Relaxed surfaces of CaTb3Y12N16 (P4/mmm)

Miller indices refer to the conventional cell with roughly a = 9.8 Å, c = 9.8 Å. A slab's termination, or an adsorbate's site, needn't be the most stable one. Unless it was free, the lattice is the bulk crystal's, which may come from another functional.

A (100) slab (2 Ca, 32 N, 6 Tb and 24 Y atoms), relaxed in RPBE with the first 32 atoms held:
64
Lattice="9.9132 0 0 0 9.99 0 0 0 22.8501" pbc="T T F"
Y 0 0 6.542
Y 4.957 0 6.55
N 2.476 0 6.611
N 7.437 0 6.611
N 0 2.494 6.56
Y 2.479 2.498 6.575
N 4.957 2.492 6.566
Y 7.434 2.498 6.575
Y 0 4.995 6.586
N 2.487 4.995 6.616
Y 4.957 4.995 6.55
N 7.426 4.995 6.616
N 0 7.496 6.56
Y 2.479 7.492 6.575
N 4.957 7.498 6.566
Y 7.434 7.492 6.575
N 0 0 8.953
Y 2.477 0 8.953
N 4.957 0 8.953
Y 7.436 0 8.953
Tb 0 2.436 8.953
N 2.491 2.49 8.953
Tb 4.957 2.468 8.953
N 7.422 2.49 8.953
N 0 4.995 8.953
Y 2.524 4.995 8.953
N 4.957 4.995 8.953
Y 7.39 4.995 8.953
N 2.491 7.5 8.953
Tb 4.957 7.522 8.953
N 7.422 7.5 8.953
Tb 0 7.554 8.953
Y 0 4.995 11.246
Y 4.957 0 11.434
N 4.957 2.47 11.449
N 0 2.583 11.358
Y 4.957 4.995 11.377
N 0 7.407 11.358
N 4.957 7.52 11.449
Y 0 0 11.464
Y 2.433 2.521 11.491
Y 7.48 2.521 11.491
N 2.488 4.995 11.481
N 7.425 4.995 11.481
Y 2.433 7.469 11.491
Y 7.48 7.469 11.491
N 2.426 0 11.554
N 7.487 0 11.554
Y 2.449 0 13.839
N 4.957 0 13.794
Y 7.464 0 13.839
Tb 4.957 2.408 13.83
N 2.584 2.623 13.827
N 7.329 2.623 13.827
Y 2.742 4.995 13.848
N 4.957 4.995 13.759
Y 7.171 4.995 13.848
N 2.584 7.367 13.827
N 7.329 7.367 13.827
Tb 4.957 7.582 13.83
N 0 0.644 13.952
Ca 0 2.768 13.983
Ca 0 7.222 13.983
N 0 9.346 13.952

A (100) slab (2 Ca, 32 N, 6 Tb and 24 Y atoms), relaxed in RPBE with the first 32 atoms held:
64
Lattice="9.9132 0 0 0 9.99 0 0 0 22.8501" pbc="T T F"
N 0 0.646 6.434
Ca 0 2.767 6.418
Ca 0 7.223 6.418
N 0 9.344 6.434
Y 2.444 0 6.547
Y 7.469 0 6.547
Tb 4.957 2.411 6.531
N 2.589 2.62 6.548
N 7.324 2.62 6.548
Y 2.736 4.995 6.531
Y 7.177 4.995 6.531
N 2.589 7.37 6.548
N 7.324 7.37 6.548
Tb 4.957 7.579 6.531
N 4.957 0 6.576
N 4.957 4.995 6.596
Y 0 0 8.887
N 2.443 0 8.883
Y 4.957 0 8.917
N 7.47 0 8.883
Y 2.454 2.515 8.894
N 4.957 2.49 8.931
Y 7.46 2.515 8.894
N 2.481 4.995 8.921
N 7.432 4.995 8.921
Y 2.454 7.475 8.894
N 4.957 7.5 8.931
Y 7.46 7.475 8.894
N 0 2.609 9.001
Y 4.957 4.995 8.964
N 0 7.381 9.001
Y 0 4.995 9.129
N 0 0 11.403
Y 2.479 0 11.411
N 4.957 0 11.416
Y 7.435 0 11.411
Tb 0 2.47 11.407
Tb 4.957 2.488 11.401
N 0 4.995 11.438
Y 2.5 4.995 11.44
N 4.957 4.995 11.433
Y 7.413 4.995 11.44
Tb 0 7.52 11.407
Tb 4.957 7.502 11.401
N 2.486 2.493 11.454
N 7.427 2.493 11.454
N 2.486 7.497 11.454
N 7.427 7.497 11.454
Y 0 0 13.807
N 2.475 0 13.75
Y 4.957 0 13.806
N 7.438 0 13.75
N 0 2.497 13.808
Y 2.48 2.491 13.801
N 4.957 2.493 13.798
Y 7.433 2.491 13.801
Y 0 4.995 13.818
N 2.482 4.995 13.765
Y 4.957 4.995 13.823
N 7.432 4.995 13.765
N 0 7.493 13.808
Y 2.48 7.499 13.801
N 4.957 7.497 13.798
Y 7.433 7.499 13.801

A (100) slab with H added as an adsorbate (2 Ca, 1 H, 32 N, 6 Tb and 24 Y atoms), relaxed in RPBE with the first 32 atoms held:
65
Lattice="9.9132 0 0 0 9.99 0 0 0 22.8501" pbc="T T F"
Y 0 0 6.542
Y 4.957 0 6.55
N 2.476 0 6.611
N 7.437 0 6.611
N 0 2.494 6.56
Y 2.479 2.498 6.575
N 4.957 2.492 6.566
Y 7.434 2.498 6.575
Y 0 4.995 6.586
N 2.487 4.995 6.616
Y 4.957 4.995 6.55
N 7.426 4.995 6.616
N 0 7.496 6.56
Y 2.479 7.492 6.575
N 4.957 7.498 6.566
Y 7.434 7.492 6.575
N 0 0 8.953
Y 2.477 0 8.953
N 4.957 0 8.953
Y 7.436 0 8.953
Tb 0 2.436 8.953
N 2.491 2.49 8.953
Tb 4.957 2.468 8.953
N 7.422 2.49 8.953
N 0 4.995 8.953
Y 2.524 4.995 8.953
N 4.957 4.995 8.953
Y 7.39 4.995 8.953
N 2.491 7.5 8.953
Tb 4.957 7.522 8.953
N 7.422 7.5 8.953
Tb 0 7.554 8.953
Y 0 4.995 11.26
Y 4.957 0 11.437
N 4.957 2.47 11.447
N 0 2.572 11.361
Y 4.957 4.995 11.378
N 0 7.418 11.361
N 4.957 7.52 11.447
Y 0 0 11.464
Y 2.44 2.513 11.482
Y 7.474 2.513 11.482
N 2.48 4.995 11.48
N 7.433 4.995 11.48
Y 2.44 7.477 11.482
Y 7.474 7.477 11.482
N 2.428 0 11.557
N 7.486 0 11.557
N 4.956 4.995 13.75
Y 2.465 0 13.849
N 4.958 0 13.802
Y 7.449 0 13.849
Tb 4.956 2.427 13.829
N 2.577 2.621 13.816
N 7.336 2.621 13.816
Y 2.719 4.995 13.825
Y 7.193 4.995 13.825
N 2.577 7.369 13.816
N 7.336 7.369 13.816
Tb 4.956 7.563 13.829
Ca 0 2.755 13.909
H 0.001 4.995 13.863
Ca 0 7.235 13.909
N 0.001 0.639 14.007
N 0.001 9.351 14.007

A (100) slab with Cl added as an adsorbate (2 Ca, 1 Cl, 32 N, 6 Tb and 24 Y atoms), relaxed in RPBE with the first 32 atoms held:
65
Lattice="9.9132 0 0 0 9.99 0 0 0 22.8501" pbc="T T F"
Y 0 0 6.542
Y 4.957 0 6.55
N 2.476 0 6.611
N 7.437 0 6.611
N 0 2.494 6.56
Y 2.479 2.498 6.575
N 4.957 2.492 6.566
Y 7.434 2.498 6.575
Y 0 4.995 6.586
N 2.487 4.995 6.616
Y 4.957 4.995 6.55
N 7.426 4.995 6.616
N 0 7.496 6.56
Y 2.479 7.492 6.575
N 4.957 7.498 6.566
Y 7.434 7.492 6.575
N 0 0 8.953
Y 2.477 0 8.953
N 4.957 0 8.953
Y 7.436 0 8.953
Tb 0 2.436 8.953
N 2.491 2.49 8.953
Tb 4.957 2.468 8.953
N 7.422 2.49 8.953
N 0 4.995 8.953
Y 2.524 4.995 8.953
N 4.957 4.995 8.953
Y 7.39 4.995 8.953
N 2.491 7.5 8.953
Tb 4.957 7.522 8.953
N 7.422 7.5 8.953
Tb 0 7.554 8.953
Y 0 4.995 11.204
Y 4.957 0 11.429
N 4.956 2.48 11.445
N 0 2.593 11.365
Y 4.957 4.995 11.395
N 0 7.397 11.365
N 4.957 7.51 11.444
Y 0 0 11.466
N 2.426 -0.001 11.549
N 7.487 0 11.55
Y 2.437 2.526 11.495
Y 7.477 2.526 11.495
N 2.468 4.995 11.505
N 7.445 4.995 11.504
Y 2.437 7.464 11.494
Y 7.476 7.464 11.494
N 4.958 0 13.791
Y 7.441 -0.001 13.84
Tb 4.956 2.416 13.832
N 2.59 2.613 13.808
N 7.323 2.612 13.808
N 4.957 4.996 13.788
N 2.59 7.383 13.807
N 7.324 7.381 13.807
Tb 4.956 7.575 13.831
Y 2.473 9.987 13.84
Y 2.738 4.995 13.895
Y 7.175 4.995 13.895
N 0.001 0.639 13.981
Ca 0 2.747 13.951
Ca 9.912 7.244 13.951
N 0 9.353 13.986
Cl 0.002 4.996 15.525
